Relaxed structures: Fm-3m KF(100) on Fd-3m ZnCr2O4(100)

5 cells of KF(100) on 2 of ZnCr2O4(100), with [031] along [001]; the film is strained by +0.0% and −1.2% in the plane and +0.5% along its normal. The learned potential PET-MAD placed the film on the substrate, for up to three pairs of terminations. DFT then relaxed up to 6 Å on each side of the interface, with the rest of the substrate held and the rest of the film rigid, and the same atoms of each slab alone.

The interface (36 Cr, 35 F, 35 K, 72 O and 18 Zn atoms), relaxed in r2SCAN+rVV10:
196
Lattice="5.7941 5.8637 0 -5.9342 5.8637 0 0 0 50.4" pbc="T T F"
O -5.548 5.992 6.766
O 0.316 5.992 6.766
Cr 1.266 1.533 7.237
O 2.293 2.94 7.163
Cr 1.196 7.397 7.237
O 2.223 8.803 7.163
Zn -0.014 4.917 8.243
Zn -0.084 10.781 8.243
Cr -2.966 3.001 8.971
Cr 2.898 3.001 8.971
O -1.773 7.393 9.096
O 4.091 7.393 9.096
O -1.65 4.498 9.2
O 4.214 4.498 9.2
O -4.408 7.282 9.175
O 1.456 7.282 9.175
O -4.283 4.51 9.327
O 1.581 4.509 9.327
Cr -2.975 5.997 9.412
Cr 2.889 5.997 9.412
Zn -0.134 1.479 10.254
Zn -0.204 7.343 10.254
O -2.967 3.095 11.137
O 2.897 3.095 11.137
Cr -4.437 4.387 11.293
Cr -1.519 4.372 11.294
Cr 1.427 4.387 11.293
O -2.961 5.741 11.291
O 2.903 5.741 11.291
Cr -1.589 10.236 11.294
O -0.046 3.069 11.386
O -0.075 5.723 11.384
O -0.116 8.932 11.386
O -0.145 11.586 11.384
Zn -3.019 7.41 12.335
Zn 2.845 7.41 12.335
O -1.396 4.38 13.277
O 1.291 4.415 13.277
O -1.466 10.244 13.277
O 1.221 10.279 13.277
Cr 0 0 13.376
Cr -0.035 2.932 13.376
Cr -0.07 5.864 13.376
Cr -0.105 8.796 13.376
O -1.361 1.449 13.475
O 1.326 1.483 13.475
O -1.431 7.312 13.475
O 1.256 7.347 13.475
Zn -2.985 4.398 14.419
Zn 2.879 4.398 14.419
O -0.019 0.122 15.362
O -0.016 2.809 15.362
O -0.089 5.986 15.362
O -0.086 8.673 15.362
Cr -1.483 1.466 15.462
Cr 1.448 1.466 15.462
Cr -1.554 7.33 15.462
Cr 1.379 7.33 15.462
O -3.021 5.986 15.561
O 2.843 5.986 15.561
O -3.018 8.673 15.561
O 2.846 8.673 15.561
Zn -0.052 4.398 16.505
Zn -0.123 10.261 16.505
O -4.363 7.312 17.448
O -1.676 7.347 17.448
O 1.501 7.312 17.448
O 4.188 7.347 17.448
Cr -2.967 2.932 17.547
Cr 2.897 2.932 17.547
Cr -3.002 5.864 17.547
Cr 2.862 5.864 17.547
O -4.328 4.38 17.647
O -1.641 4.415 17.647
O 1.536 4.38 17.647
O 4.223 4.415 17.647
Zn -0.017 1.466 18.59
Zn -0.088 7.33 18.59
O -2.986 3.054 19.534
O 2.878 3.054 19.534
O -2.983 5.741 19.534
O 2.881 5.741 19.534
Cr -4.451 4.398 19.633
Cr -1.519 4.398 19.633
Cr 1.413 4.398 19.633
Cr 4.346 4.398 19.633
O -0.054 3.054 19.732
O -0.051 5.741 19.732
O -0.124 8.918 19.732
O -0.121 11.605 19.732
Zn -3.089 7.329 20.669
Zn 2.792 7.329 20.665
O -1.402 4.383 21.612
O 1.272 4.422 21.615
O -1.476 10.251 21.627
O 1.199 10.287 21.609
Cr -0.002 0.011 21.713
Cr -0.032 2.929 21.724
Cr -0.08 5.867 21.709
Cr -0.104 8.789 21.698
O -1.375 1.455 21.783
O 1.304 1.482 21.847
O -1.451 7.319 21.767
O 1.233 7.334 21.82
Zn -3.01 4.495 22.746
Zn 2.823 4.492 22.78
O -0.142 8.663 23.635
O -0.089 0.165 23.732
O -0.075 2.804 23.679
O -0.174 6.027 23.703
Cr -1.659 7.338 23.663
Cr 4.206 7.368 23.673
Cr 1.45 1.484 23.936
O -3.021 6.055 23.868
O 2.857 6.067 23.894
Cr 1.362 7.337 23.87
O -3.028 8.739 23.935
O 2.801 8.72 23.855
Zn -0.685 10.249 24.536
Zn -0.494 4.408 24.698
Cr 2.401 9.214 25.728
O 1.586 1.646 25.835
F 1.208 4.359 25.785
O 1.379 7.733 25.759
Cr 2.707 3.17 25.894
O -1.792 4.077 26.011
O -1.583 9.837 26.095
K -0.055 0.148 27.288
F 1.567 9.965 27.356
K -2.629 6.037 27.471
K 2.194 6.044 27.452
K -0.003 3.46 27.841
K -0.372 8.383 27.806
F 2.653 3.111 27.872
F -0.243 5.957 28.049
F 4.022 7.571 27.983
F -0.068 0.114 30.168
K 3.293 4.808 30.313
K -1.504 2.441 30.379
F 0.869 3.65 30.436
F -2.601 4.989 30.365
K -3.736 7.342 30.378
F -1.321 8.438 30.372
K 1.043 9.565 30.388
K -0.254 6.006 30.512
F 2.041 7.116 30.451
K -0.158 0.175 33.032
F -1.358 2.521 33.032
K 0.973 3.693 33.032
K -2.559 4.866 33.032
F 3.305 4.866 33.032
F -0.228 6.039 33.032
F -3.76 7.212 33.032
K 2.104 7.212 33.032
K -1.429 8.384 33.032
F 0.903 9.557 33.032
F -0.158 0.175 35.682
K -1.358 2.521 35.682
F 0.973 3.693 35.682
F -2.559 4.866 35.682
K 3.305 4.866 35.682
K -0.228 6.039 35.682
K -3.76 7.212 35.682
F 2.104 7.212 35.682
F -1.429 8.384 35.682
K 0.903 9.557 35.682
K -0.158 0.175 38.333
F -1.358 2.521 38.333
K 0.973 3.693 38.333
K -2.559 4.866 38.333
F 3.305 4.866 38.333
F -0.228 6.039 38.333
F -3.76 7.212 38.333
K 2.104 7.212 38.333
K -1.429 8.384 38.333
F 0.903 9.557 38.333
F -0.154 0.18 40.995
K -1.35 2.528 40.984
F 0.977 3.699 40.995
F -2.555 4.871 40.995
K 3.314 4.873 40.984
K -0.219 6.046 40.984
K -3.751 7.219 40.984
F 2.108 7.217 40.995
F -1.425 8.39 40.995
K 0.912 9.564 40.984
K -0.158 0.174 43.638
F -1.359 2.519 43.614
K 0.973 3.692 43.638
K -2.56 4.865 43.638
F 3.304 4.864 43.614
F -0.228 6.037 43.614
F -3.761 7.21 43.614
K 2.104 7.211 43.638
K -1.429 8.383 43.638
F 0.902 9.555 43.614

The strained slab of Fm-3m KF(100) alone (35 F and 35 K atoms), relaxed in r2SCAN+rVV10:
70
Lattice="5.7941 5.8637 0 -5.9342 5.8637 0 0 0 30.24" pbc="T T F"
K -0.171 0.214 7.164
F -1.372 2.559 7.182
K 0.96 3.732 7.164
K -2.573 4.905 7.164
F 3.291 4.905 7.182
F -0.241 6.077 7.182
F -3.774 7.25 7.182
K 2.091 7.25 7.164
K -1.442 8.423 7.164
F 0.89 9.596 7.182
F -0.171 0.215 9.813
K -1.372 2.56 9.82
F 0.959 3.733 9.813
F -2.573 4.906 9.813
K 3.292 4.905 9.82
K -0.241 6.078 9.82
K -3.773 7.251 9.82
F 2.09 7.251 9.813
F -1.442 8.424 9.813
K 0.89 9.596 9.82
K -0.171 0.214 12.47
F -1.371 2.559 12.47
K 0.96 3.732 12.47
K -2.572 4.905 12.47
F 3.292 4.905 12.47
F -0.241 6.078 12.47
F -3.773 7.25 12.47
K 2.091 7.25 12.47
K -1.441 8.423 12.47
F 0.89 9.596 12.47
F -0.171 0.214 15.12
K -1.371 2.559 15.12
F 0.96 3.732 15.12
F -2.572 4.905 15.12
K 3.292 4.905 15.12
K -0.241 6.078 15.12
K -3.773 7.25 15.12
F 2.091 7.25 15.12
F -1.441 8.423 15.12
K 0.89 9.596 15.12
K -0.171 0.214 17.77
F -1.371 2.559 17.77
K 0.96 3.732 17.77
K -2.572 4.905 17.77
F 3.292 4.905 17.77
F -0.241 6.078 17.77
F -3.773 7.25 17.77
K 2.091 7.25 17.77
K -1.441 8.423 17.77
F 0.89 9.596 17.77
F -0.167 0.22 20.433
K -1.363 2.567 20.422
F 0.964 3.738 20.433
F -2.568 4.91 20.433
K 3.301 4.912 20.422
K -0.232 6.085 20.422
K -3.764 7.258 20.422
F 2.095 7.256 20.433
F -1.438 8.429 20.433
K 0.899 9.603 20.422
K -0.171 0.213 23.076
F -1.372 2.558 23.052
K 0.96 3.731 23.076
K -2.573 4.904 23.076
F 3.291 4.903 23.052
F -0.241 6.076 23.052
F -3.774 7.249 23.052
K 2.091 7.25 23.076
K -1.442 8.422 23.076
F 0.889 9.594 23.052
